Relaxed structures: BeCuGaSe3

Biaxial strain was applied to BeCuGaSe3 in the (001) plane. Positive strain is tensile. Indices refer to the conventional cell of the ordered crystal (Cc). The atoms and the rest of the lattice relaxed, so that the only stress is the imposed one.

BeCuGaSe3 (Cc), relaxed in PBEsol (VASP):
{"group": "Cc", "cell": {"a": 6.636, "b": 11.477, "c": 6.643, "beta": 109.49}, "sites": [["Be", "4a", 0.4126, 0.2507, 0.0008], ["Cu", "4a", 0.4185, 0.414, 0.5014], ["Ga", "4a", 0.3987, 0.088, 0.494], ["Se", "4a", 0.0196, 0.0915, 0.3782], ["Se", "4a", 0.0369, 0.4087, 0.3848], ["Se", "4a", 0.0507, 0.2491, 0.8617]]}

BeCuGaSe3 (Cc), -1% biaxial strain in the (001) plane, relaxed in HSE06 (VASP):
{"group": "Cc", "cell": {"a": 6.614, "b": 11.461, "c": 6.693, "beta": 109.18}, "sites": [["Be", "4a", 0.4127, 0.2499, 0.0008], ["Cu", "4a", 0.4195, 0.4141, 0.5025], ["Ga", "4a", 0.3993, 0.0885, 0.4951], ["Se", "4a", 0.0227, 0.0941, 0.3805], ["Se", "4a", 0.0317, 0.4096, 0.3818], ["Se", "4a", 0.0512, 0.2514, 0.86]]}

BeCuGaSe3 (Cc), -1% biaxial strain in the (001) plane, relaxed in PBEsol (VASP):
{"group": "Cc", "cell": {"a": 6.569, "b": 11.361, "c": 6.673, "beta": 109.19}, "sites": [["Be", "4a", 0.4119, 0.2505, 0.0009], ["Cu", "4a", 0.4198, 0.4137, 0.5042], ["Ga", "4a", 0.3994, 0.0881, 0.4953], ["Se", "4a", 0.0189, 0.0915, 0.3774], ["Se", "4a", 0.037, 0.4084, 0.3835], ["Se", "4a", 0.0501, 0.2489, 0.8596]]}

BeCuGaSe3 (Cc), -1% biaxial strain in the (001) plane, relaxed in r2SCAN (VASP):
{"group": "Cc", "cell": {"a": 6.604, "b": 11.435, "c": 6.7, "beta": 109.13}, "sites": [["Be", "4a", 0.4071, 0.2507, 0.9995], ["Cu", "4a", 0.4001, 0.4141, 0.4961], ["Ga", "4a", 0.4196, 0.0881, 0.5048], ["Se", "4a", 0.2697, 0.25, 0.6395], ["Se", "4a", 0.2845, 0.0906, 0.1179], ["Se", "4a", 0.2977, 0.4079, 0.1213]]}

BeCuGaSe3 (Cc), -0.5% biaxial strain in the (001) plane, relaxed in HSE06 (VASP):
{"group": "Cc", "cell": {"a": 6.647, "b": 11.519, "c": 6.687, "beta": 109.29}, "sites": [["Be", "4a", 0.4131, 0.25, 0.001], ["Cu", "4a", 0.4189, 0.4144, 0.5011], ["Ga", "4a", 0.3989, 0.0886, 0.4948], ["Se", "4a", 0.0231, 0.0943, 0.3807], ["Se", "4a", 0.0315, 0.4099, 0.3824], ["Se", "4a", 0.0515, 0.2515, 0.8609]]}

BeCuGaSe3 (Cc), -0.5% biaxial strain in the (001) plane, relaxed in PBEsol (VASP):
{"group": "Cc", "cell": {"a": 6.602, "b": 11.419, "c": 6.658, "beta": 109.34}, "sites": [["Be", "4a", 0.4071, 0.2506, 0.9992], ["Cu", "4a", 0.4001, 0.4139, 0.4971], ["Ga", "4a", 0.4203, 0.0881, 0.5055], ["Se", "4a", 0.2689, 0.251, 0.6394], ["Se", "4a", 0.2824, 0.0915, 0.1159], ["Se", "4a", 0.3001, 0.4085, 0.1221]]}

BeCuGaSe3 (Cc), -0.5% biaxial strain in the (001) plane, relaxed in r2SCAN (VASP):
{"group": "Cc", "cell": {"a": 6.638, "b": 11.493, "c": 6.685, "beta": 109.27}, "sites": [["Be", "4a", 0.4066, 0.2508, 0.9993], ["Cu", "4a", 0.4008, 0.4143, 0.4977], ["Ga", "4a", 0.4201, 0.088, 0.5055], ["Se", "4a", 0.2693, 0.2498, 0.6384], ["Se", "4a", 0.2847, 0.0905, 0.1174], ["Se", "4a", 0.2973, 0.4079, 0.1209]]}

BeCuGaSe3 (Cc), +0.5% biaxial strain in the (001) plane, relaxed in HSE06 (VASP):
{"group": "Cc", "cell": {"a": 6.714, "b": 11.635, "c": 6.66, "beta": 109.57}, "sites": [["Be", "4a", 0.4139, 0.25, 0.0013], ["Cu", "4a", 0.4179, 0.415, 0.4981], ["Ga", "4a", 0.3981, 0.0887, 0.4938], ["Se", "4a", 0.024, 0.0947, 0.3811], ["Se", "4a", 0.0311, 0.4103, 0.3837], ["Se", "4a", 0.052, 0.2518, 0.8628]]}

BeCuGaSe3 (Cc), +0.5% biaxial strain in the (001) plane, relaxed in PBEsol (VASP):
{"group": "Cc", "cell": {"a": 6.669, "b": 11.533, "c": 6.629, "beta": 109.64}, "sites": [["Be", "4a", 0.4129, 0.2509, 0.0008], ["Cu", "4a", 0.418, 0.4142, 0.4998], ["Ga", "4a", 0.3983, 0.088, 0.4935], ["Se", "4a", 0.02, 0.0916, 0.3785], ["Se", "4a", 0.0369, 0.4088, 0.3856], ["Se", "4a", 0.0509, 0.2492, 0.8626]]}

BeCuGaSe3 (Cc), +0.5% biaxial strain in the (001) plane, relaxed in r2SCAN (VASP):
{"group": "Cc", "cell": {"a": 6.705, "b": 11.608, "c": 6.659, "beta": 109.55}, "sites": [["Be", "4a", 0.4135, 0.2509, 0.001], ["Cu", "4a", 0.4173, 0.4147, 0.4996], ["Ga", "4a", 0.3985, 0.0882, 0.4933], ["Se", "4a", 0.0228, 0.0924, 0.3797], ["Se", "4a", 0.0344, 0.4099, 0.3837], ["Se", "4a", 0.0506, 0.2503, 0.8634]]}

BeCuGaSe3 (Cc), +1% biaxial strain in the (001) plane, relaxed in HSE06 (VASP):
{"group": "Cc", "cell": {"a": 6.747, "b": 11.692, "c": 6.654, "beta": 109.68}, "sites": [["Be", "4a", 0.4142, 0.2501, 0.0014], ["Cu", "4a", 0.4175, 0.4152, 0.497], ["Ga", "4a", 0.3978, 0.0888, 0.4935], ["Se", "4a", 0.0245, 0.0948, 0.3814], ["Se", "4a", 0.031, 0.4105, 0.3841], ["Se", "4a", 0.0521, 0.2519, 0.8635]]}

BeCuGaSe3 (Cc), +1% biaxial strain in the (001) plane, relaxed in PBEsol (VASP):
{"group": "Cc", "cell": {"a": 6.702, "b": 11.591, "c": 6.616, "beta": 109.78}, "sites": [["Be", "4a", 0.4061, 0.2509, 0.9992], ["Cu", "4a", 0.4019, 0.4144, 0.5015], ["Ga", "4a", 0.4213, 0.0881, 0.507], ["Se", "4a", 0.2682, 0.2508, 0.6365], ["Se", "4a", 0.2823, 0.091, 0.1138], ["Se", "4a", 0.2989, 0.4083, 0.1212]]}

BeCuGaSe3 (Cc), +1% biaxial strain in the (001) plane, relaxed in r2SCAN (VASP):
{"group": "Cc", "cell": {"a": 6.738, "b": 11.666, "c": 6.647, "beta": 109.69}, "sites": [["Be", "4a", 0.4138, 0.251, 0.0011], ["Cu", "4a", 0.4168, 0.4149, 0.4983], ["Ga", "4a", 0.3981, 0.0883, 0.4929], ["Se", "4a", 0.0232, 0.0925, 0.38], ["Se", "4a", 0.0344, 0.4101, 0.3843], ["Se", "4a", 0.0508, 0.2504, 0.8642]]}

BeCuGaSe3 (Cc), +1% biaxial strain in the (001) plane, other dimensions held, relaxed in HSE06 (VASP):
{"group": "Cc", "cell": {"a": 6.747, "b": 11.692, "c": 6.686, "beta": 109.6}, "sites": [["Be", "4a", 0.414, 0.2501, 0.0011], ["Cu", "4a", 0.4179, 0.4151, 0.4983], ["Ga", "4a", 0.398, 0.0888, 0.4937], ["Se", "4a", 0.0245, 0.0948, 0.3814], ["Se", "4a", 0.0308, 0.4105, 0.3834], ["Se", "4a", 0.0518, 0.252, 0.8629]]}

BeCuGaSe3 (Cc), +1% biaxial strain in the (001) plane, other dimensions held, relaxed in PBEsol (VASP):
{"group": "Cc", "cell": {"a": 6.702, "b": 11.591, "c": 6.65, "beta": 109.67}, "sites": [["Be", "4a", 0.4131, 0.2509, 0.0007], ["Cu", "4a", 0.4177, 0.4144, 0.4997], ["Ga", "4a", 0.3982, 0.0882, 0.4934], ["Se", "4a", 0.0204, 0.0916, 0.3786], ["Se", "4a", 0.0368, 0.409, 0.3855], ["Se", "4a", 0.0508, 0.2492, 0.8629]]}

BeCuGaSe3 (Cc), +1% biaxial strain in the (001) plane, other dimensions held, relaxed in r2SCAN (VASP):
{"group": "Cc", "cell": {"a": 6.738, "b": 11.666, "c": 6.68, "beta": 109.59}, "sites": [["Be", "4a", 0.4138, 0.251, 0.001], ["Cu", "4a", 0.4171, 0.4148, 0.4995], ["Ga", "4a", 0.3983, 0.0883, 0.4931], ["Se", "4a", 0.0232, 0.0924, 0.3799], ["Se", "4a", 0.0342, 0.4101, 0.3836], ["Se", "4a", 0.0505, 0.2504, 0.8637]]}
